Relaxed crystal structures

Y2Mo3Si4 (P21/c), relaxed in LDA:
{"group": "P2_1/c", "cell": {"a": 6.758, "b": 6.814, "c": 6.658, "beta": 109}, "sites": [["Y", "4e", 0.3099, 0.1692, 0.4383], ["Mo", "2a", 0, 0, 0], ["Mo", "4e", 0.2497, 0.6632, 0.2512], ["Si", "4e", 0.0041, 0.6317, 0.8714], ["Si", "4e", 0.4101, 0.5447, 0.6321]]}

Nb5Mo5Si6 (Cm), relaxed in r2SCAN:
{"group": "Cm", "cell": {"a": 13.851, "b": 5.013, "c": 9.785, "beta": 134.78}, "sites": [["Nb", "2a", 0, 0, 0], ["Nb", "2a", 0.1545, 0, 0.7059], ["Nb", "2a", 0.5007, 0, 0.5544], ["Nb", "4b", 0.077, 0.2496, 0.3527], ["Mo", "2a", 0.2985, 0, 0.1469], ["Mo", "2a", 0.3568, 0, 0.7026], ["Mo", "2a", 0.6522, 0, 0.1515], ["Mo", "2a", 0.7992, 0, 0.9982], ["Mo", "2a", 0.8575, 0, 0.5606], ["Si", "2a", 0.2445, 0, 0.3496], ["Si", "2a", 0.4117, 0, 0.0175], ["Si", "2a", 0.7443, 0, 0.6867], ["Si", "2a", 0.9048, 0, 0.3494], ["Si", "4b", 0.0795, 0.2519, 0.8571]]}

NbMo2Si6 (I4/mmm), relaxed in r2SCAN:
{"group": "I4/mmm", "cell": {"a": 3.221, "c": 23.878}, "sites": [["Nb", "2a", 0, 0, 0], ["Mo", "4e", 0, 0, 0.3317], ["Si", "4e", 0, 0, 0.1136], ["Si", "4e", 0, 0, 0.2219], ["Si", "4e", 0, 0, 0.4423]]}
